Relaxed structures: P-3m1 CaMg2N2(0001) on Fm-3m SrS(100)

5 cells of CaMg2N2(0001) on 3 of SrS(100), with [1-100] along [001]; the film is strained by +2.6% and −1.3% in the plane and −0.3% along its normal. The learned potential PET-MAD placed the film on the substrate, for up to three pairs of terminations. DFT then relaxed up to 6 Å on each side of the interface, with the rest of the substrate held and the rest of the film rigid, and the same atoms of each slab alone.

The interface (15 Ca, 30 Mg, 30 N, 18 S and 18 Sr atoms), relaxed in r2SCAN+rVV10:
111
Lattice="4.2603 4.2603 0 -8.5205 4.2603 0 0 0 48" pbc="T T F"
S 0.004 0.003 6.932
S -4.257 4.264 6.932
S 0.004 4.264 6.932
Sr -2.126 2.133 6.978
Sr -6.387 6.393 6.978
Sr -2.126 6.393 6.978
Sr 0.005 0.004 9.92
S -2.127 2.134 9.935
S 2.133 2.134 9.935
Sr -4.255 4.264 9.92
Sr 0.005 4.264 9.92
S -2.127 6.395 9.935
S 0 0 12.942
Sr -2.13 2.13 12.942
Sr 2.13 2.13 12.942
S -4.26 4.26 12.942
S 0 4.26 12.942
Sr -2.13 6.39 12.942
Sr 0 0 15.954
S -2.13 2.13 15.954
S 2.13 2.13 15.954
Sr -4.26 4.26 15.954
Sr 0 4.26 15.954
S -2.13 6.39 15.954
Sr -6.374 6.374 18.938
Sr -2.142 6.403 18.938
S -0.006 0.005 18.967
Sr -2.127 2.128 18.984
S -4.249 4.249 18.966
S 0.003 4.258 18.95
Sr -0.018 4.231 21.846
S 2.131 2.142 21.898
S -2.107 6.382 21.898
Sr -4.345 4.3 22.009
Sr -4.212 8.425 22.019
S -2.105 2.148 22.115
Mg -5.716 6.398 24.451
Mg -2.121 7.06 24.452
Mg -0.626 1.368 24.746
Mg -2.894 3.634 24.751
N -4.931 4.336 24.914
N -4.18 7.852 24.894
Mg 0.389 4.648 24.99
N 0.903 2.667 25.387
N -1.592 5.161 25.39
N -2.486 1.773 25.613
Ca -7.031 4.909 26.732
Ca -3.608 5.741 26.742
Ca -4.501 2.355 26.928
Ca 2.356 4.019 26.929
Ca -1.088 3.168 27.019
N -5.632 6.283 28.442
N -2.234 7.144 28.443
N -0.527 1.151 28.509
N -3.106 3.732 28.51
N 0.305 4.561 28.538
Mg -2.524 1.734 29.05
Mg 0.915 2.579 29.045
Mg -5.066 4.333 29.03
Mg -1.676 5.171 29.047
Mg -4.183 7.713 29.029
Mg -0.543 1.157 30.732
Mg -3.099 3.713 30.732
Mg 0.309 4.566 30.732
Mg -5.655 6.27 30.732
Mg -2.247 7.122 30.732
N -2.514 1.744 31.289
N 0.894 2.596 31.289
N -5.07 4.3 31.289
N -1.662 5.152 31.289
N -4.218 7.708 31.289
Ca -4.512 2.3 32.902
Ca -1.104 3.152 32.902
Ca 2.304 4.004 32.902
Ca -7.068 4.856 32.902
Ca -3.66 5.708 32.902
N -0.547 1.153 34.516
N -3.103 3.71 34.516
N 0.305 4.562 34.516
N -5.659 6.266 34.516
N -2.251 7.118 34.516
Mg -2.517 1.739 35.072
Mg 0.891 2.591 35.072
Mg -5.073 4.295 35.072
Mg -1.665 5.147 35.072
Mg -4.221 7.704 35.072
Mg -0.556 1.143 36.752
Mg -3.112 3.699 36.752
Mg 0.296 4.551 36.752
Mg -5.668 6.255 36.752
Mg -2.26 7.107 36.752
N -2.527 1.729 37.295
N 0.882 2.581 37.295
N -5.083 4.285 37.295
N -1.675 5.137 37.295
N -4.231 7.693 37.295
Ca -1.133 3.117 38.917
Ca 2.275 3.969 38.917
Ca -7.097 4.821 38.917
Ca -3.689 5.673 38.917
Ca -0.281 6.525 38.917
N -0.593 1.102 40.517
N -3.149 3.659 40.517
N 0.259 4.511 40.517
N -5.705 6.215 40.517
N -2.297 7.067 40.517
Mg -2.572 1.68 41.102
Mg 0.836 2.532 41.102
Mg -5.128 4.237 41.102
Mg -1.72 5.088 41.102
Mg -4.276 7.645 41.102

The strained slab of P-3m1 CaMg2N2(0001) alone (15 Ca, 30 Mg and 30 N atoms), relaxed in r2SCAN+rVV10:
75
Lattice="4.2603 4.2603 0 -8.5205 4.2603 0 0 0 30.24" pbc="T T F"
Mg -0.486 1.212 6.916
Mg -3.042 3.768 6.916
Mg 0.366 4.62 6.916
Mg -5.599 6.324 6.916
Mg -2.19 7.176 6.916
N -2.466 1.788 7.513
N 0.942 2.64 7.513
N -5.022 4.344 7.513
N -1.615 5.196 7.513
N -4.171 7.752 7.513
Ca -4.478 2.333 9.097
Ca -1.07 3.184 9.098
Ca 2.339 4.037 9.097
Ca -7.034 4.889 9.098
Ca -3.626 5.741 9.098
N -0.532 1.165 10.709
N -3.088 3.721 10.709
N 0.32 4.573 10.709
N -5.644 6.277 10.709
N -2.236 7.13 10.709
Mg -2.505 1.749 11.265
Mg 0.904 2.601 11.265
Mg -5.061 4.305 11.265
Mg -1.653 5.157 11.265
Mg -4.209 7.713 11.265
Mg -0.541 1.156 12.951
Mg -3.097 3.712 12.951
Mg 0.311 4.564 12.951
Mg -5.653 6.268 12.951
Mg -2.245 7.12 12.951
N -2.512 1.742 13.507
N 0.896 2.594 13.507
N -5.068 4.298 13.507
N -1.66 5.15 13.507
N -4.216 7.707 13.507
Ca -4.51 2.299 15.121
Ca -1.102 3.151 15.121
Ca 2.306 4.003 15.121
Ca -7.066 4.855 15.121
Ca -3.658 5.707 15.121
N -0.545 1.152 16.734
N -3.101 3.708 16.734
N 0.307 4.56 16.734
N -5.657 6.264 16.734
N -2.249 7.117 16.734
Mg -2.515 1.738 17.291
Mg 0.893 2.59 17.291
Mg -5.071 4.294 17.291
Mg -1.663 5.146 17.291
Mg -4.219 7.702 17.291
Mg -0.554 1.142 18.97
Mg -3.11 3.698 18.97
Mg 0.298 4.55 18.97
Mg -5.666 6.254 18.97
Mg -2.258 7.106 18.97
N -2.525 1.727 19.514
N 0.884 2.579 19.514
N -5.081 4.284 19.514
N -1.673 5.136 19.514
N -4.229 7.692 19.514
Ca -1.131 3.116 21.135
Ca 2.277 3.968 21.135
Ca -7.095 4.82 21.135
Ca -3.687 5.672 21.135
Ca -0.279 6.524 21.135
N -0.591 1.101 22.735
N -3.147 3.657 22.735
N 0.261 4.509 22.735
N -5.703 6.213 22.735
N -2.295 7.065 22.735
Mg -2.57 1.679 23.321
Mg 0.838 2.531 23.321
Mg -5.126 4.235 23.321
Mg -1.718 5.087 23.321
Mg -4.274 7.643 23.321
